Relaxed structures: Im-3m Na(100) on Cmcm BaPd(111)

9 cells of Na(100) on 4 of BaPd(111), with [001] along [01-1]; the film is strained by +3.4% and −4.3% in the plane and +1.4% along its normal. The learned potential PET-MAD placed the film on the substrate, for up to three pairs of terminations. DFT then relaxed up to 6 Å on each side of the interface, with the rest of the substrate held and the rest of the film rigid, and the same atoms of each slab alone.

The interface (Ba32Na54Pd32), relaxed in r2SCAN+rVV10:
118
Lattice="11.0701 -6.1827 0 3.065 12.3654 0 0 0 35.84" pbc="T T F"
Ba 1.674 -0.681 6.508
Ba 7.976 -0.681 6.508
Ba 3.207 5.502 6.508
Ba 9.508 5.502 6.508
Pd 7.875 -3.93 6.705
Pd 3.107 2.252 6.705
Pd 9.408 2.252 6.705
Pd 4.639 8.435 6.705
Ba 11.022 -3.217 7.209
Ba 6.253 2.965 7.209
Ba 12.555 2.965 7.209
Ba 7.786 9.148 7.209
Pd 4.75 0.046 7.465
Pd 11.051 0.046 7.465
Pd 6.282 6.229 7.465
Pd 12.583 6.229 7.465
Pd 3.17 -1.352 9.359
Pd 9.471 -1.352 9.359
Pd 4.703 4.831 9.359
Pd 11.004 4.831 9.359
Ba 7.968 -4.247 9.692
Ba 3.199 1.936 9.692
Ba 9.5 1.936 9.692
Ba 4.731 8.119 9.692
Ba 6.255 -0.554 10.273
Ba 1.487 5.629 10.273
Ba 7.788 5.629 10.273
Ba 3.019 11.811 10.273
Pd 11.03 -3.45 10.49
Pd 6.261 2.733 10.49
Pd 12.563 2.733 10.49
Pd 7.794 8.916 10.49
Pd 9.498 -4.774 12.522
Pd 4.773 1.387 12.498
Pd 11.054 1.394 12.501
Pd 6.269 7.606 12.532
Ba 3.251 -1.5 12.633
Ba 4.761 4.684 12.643
Ba 11.045 4.688 12.638
Ba 9.532 -1.514 12.672
Ba 1.516 2.188 13.306
Ba 7.825 2.205 13.325
Ba 3.025 8.372 13.337
Ba 9.337 8.373 13.38
Pd 3.072 11.653 13.536
Pd 6.365 -0.73 13.596
Pd 1.555 5.443 13.584
Pd 7.836 5.489 13.578
Pd 4.791 -2.08 15.493
Pd 11.072 -2.095 15.545
Pd 6.25 4.177 15.509
Pd 12.536 4.159 15.465
Ba 4.828 1.207 15.694
Ba 11.061 1.218 15.696
Ba 9.522 -4.963 15.755
Ba 6.24 7.437 15.758
Ba 4.569 11.118 16.269
Pd 1.681 1.958 16.421
Ba 3.1 4.874 16.377
Ba 9.316 4.957 16.392
Ba 7.925 -1.241 16.486
Pd 7.857 2.091 16.47
Pd 2.95 8.256 16.604
Pd 9.38 8.245 16.704
Na 4.926 -2.035 18.348
Na 11.198 -2.875 18.435
Na 12.364 4.054 18.355
Na 6.154 3.729 18.464
Na 2.921 0.96 18.952
Na 9.175 1.747 19.004
Na 4.327 8.782 19.131
Na 1.693 6.709 19.175
Na 7.764 7.219 19.205
Na 10.952 7.936 19.508
Na 6.13 0.8 20.605
Na 3.22 12.178 20.633
Na 9.78 -0.989 20.912
Na 2.67 3.539 20.916
Na 8.658 4.487 21.016
Na 4.897 6.293 21.134
Na 6.655 10.175 21.318
Na 11.863 2.696 21.479
Na 6.892 -1.928 22.787
Na 10.621 -3.693 22.904
Na 11.399 5.696 22.868
Na 3.127 0.612 23.012
Na 5.593 3.647 23.025
Na 7.765 7.282 23.024
Na 8.943 1.656 23.082
Na 1.688 5.933 23.097
Na 3.872 9.328 23.055
Na 9.83 -0.959 25.142
Na 6.14 1.102 25.142
Na 12.081 2.476 25.142
Na 2.45 3.163 25.142
Na 8.391 4.537 25.142
Na 4.701 6.598 25.142
Na 10.643 7.972 25.142
Na 6.953 10.033 25.142
Na 3.263 12.094 25.142
Na 10.551 -3.708 27.233
Na 6.861 -1.647 27.233
Na 3.171 0.414 27.233
Na 9.113 1.788 27.233
Na 5.423 3.849 27.233
Na 11.365 5.223 27.233
Na 1.733 5.91 27.233
Na 7.675 7.284 27.233
Na 3.985 9.345 27.233
Na 9.841 -0.958 29.417
Na 6.151 1.103 29.417
Na 12.093 2.476 29.417
Na 2.461 3.163 29.417
Na 8.403 4.537 29.417
Na 4.713 6.598 29.417
Na 10.655 7.972 29.417
Na 6.964 10.033 29.417
Na 3.274 12.094 29.417

The strained slab of Im-3m Na(100) alone (Na54), relaxed in r2SCAN+rVV10:
54
Lattice="11.0701 -6.1827 0 3.065 12.3654 0 0 0 24" pbc="T T F"
Na 10.56 -3.713 6.67
Na 6.87 -1.652 6.67
Na 3.179 0.409 6.67
Na 9.121 1.783 6.67
Na 5.431 3.844 6.67
Na 11.373 5.218 6.67
Na 1.741 5.905 6.67
Na 7.683 7.279 6.67
Na 3.993 9.34 6.67
Na 9.832 -0.965 8.856
Na 6.142 1.096 8.856
Na 12.084 2.47 8.856
Na 2.452 3.157 8.856
Na 8.394 4.531 8.856
Na 4.704 6.592 8.856
Na 10.645 7.966 8.856
Na 6.955 10.027 8.856
Na 3.265 12.087 8.856
Na 10.547 -3.712 10.949
Na 6.857 -1.651 10.949
Na 3.167 0.409 10.949
Na 9.109 1.783 10.949
Na 5.419 3.844 10.949
Na 11.361 5.218 10.949
Na 1.729 5.905 10.949
Na 7.671 7.279 10.949
Na 3.981 9.34 10.949
Na 9.828 -0.963 13.054
Na 6.138 1.097 13.054
Na 12.08 2.471 13.054
Na 2.448 3.158 13.054
Na 8.39 4.532 13.054
Na 4.7 6.593 13.054
Na 10.641 7.967 13.054
Na 6.951 10.028 13.054
Na 3.261 12.089 13.054
Na 10.55 -3.712 15.146
Na 6.86 -1.651 15.146
Na 3.17 0.409 15.146
Na 9.111 1.783 15.146
Na 5.421 3.844 15.146
Na 11.363 5.218 15.146
Na 1.731 5.905 15.146
Na 7.673 7.279 15.146
Na 3.983 9.34 15.146
Na 9.84 -0.963 17.329
Na 6.149 1.098 17.329
Na 12.091 2.472 17.329
Na 2.459 3.159 17.329
Na 8.401 4.533 17.329
Na 4.711 6.593 17.329
Na 10.653 7.967 17.329
Na 6.963 10.028 17.329
Na 3.273 12.089 17.329
